Relaxed surfaces of AgGaS2 (I-42d)

Miller indices refer to the conventional cell with roughly a = 5.7 Å, c = 10.3 Å. A slab's termination, or an adsorbate's site, needn't be the most stable one. Unless it was free, the lattice is the bulk crystal's, which may come from another functional.

A (101) slab (6 Ag, 6 Ga and 12 S atoms), relaxed in r2SCAN+rVV10 with the first 8 atoms held:
24
Lattice="5.7006 0 0 -2.8503 5.8718 0 0 0 28.5383" pbc="T T F"
S 1.425 0.325 12.184
Ga 0 4.488 12.616
S -1.207 2.674 13.239
Ga 0 0.861 13.862
S 1.425 5.024 14.295
Ag 2.85 3.105 15.108
S 1.207 1.291 15.731
Ag 0 5.349 16.354
S 1.512 3.101 7.201
S -1.271 5.331 7.996
Ga 2.528 1.453 8.199
Ga 0.017 3.642 8.78
S 4.408 1.788 9.325
Ag -2.682 5.654 10.055
S 1.174 4.043 10.724
Ag 2.887 2.251 11.292
S -1.443 3.44 17.202
Ga -0.008 1.731 17.609
S 1.65 5.767 18.254
Ga 2.926 4.002 18.998
S 1.524 2.171 19.263
Ag -0.249 5.82 19.84
Ag -0.157 3.103 20.628
S -2.003 4.494 21.037

A (211) slab (10 Ag, 10 Ga and 20 S atoms), relaxed in r2SCAN+rVV10 with the first 15 atoms held:
40
Lattice="6.5271 0 0 -0.941 10.33 0 0 0 26.5564" pbc="T T F"
S 5.142 2.811 11.032
Ga 5.586 8.757 11.53
S 3.427 9.315 11.934
Ag 4.812 5.052 12.148
S 2.463 5.833 12.647
Ag 4.038 1.346 12.767
S 1.689 2.248 12.982
Ga 2.323 7.971 13.386
S 0.164 8.649 13.506
Ga 1.548 4.265 14.004
S 5.916 4.823 14.408
Ag 0.774 0.56 14.623
S 4.952 1.341 15.121
Ag 5.586 7.184 15.241
S 3.237 8.086 15.456
S 3.982 1.019 7.622
S 4.676 4.605 7.559
Ag 0.412 4.311 8.161
S 2.411 7.426 8.249
Ag 5.995 0.284 8.56
Ga 4.18 6.373 8.839
Ga 4.103 2.792 8.919
Ag 2.546 9.63 9.479
S 2.034 3.513 9.662
Ag 1.697 6.104 10.229
S 0.158 10.288 10.229
S 5.721 6.749 10.448
Ga 0.765 2.125 10.929
Ga 4.824 3.463 15.906
S 2.687 4.278 15.973
Ga 3.144 10.102 16.532
S 1.911 0.366 16.973
Ag 1.225 2.749 17.263
Ag 2.745 6.451 17.456
S 0.213 7.034 17.568
Ga -0.447 9.135 17.725
S 5.55 3.507 18.05
Ga 5.152 5.674 18.542
S 4.215 9.931 18.487
S 3.558 6.311 19.757
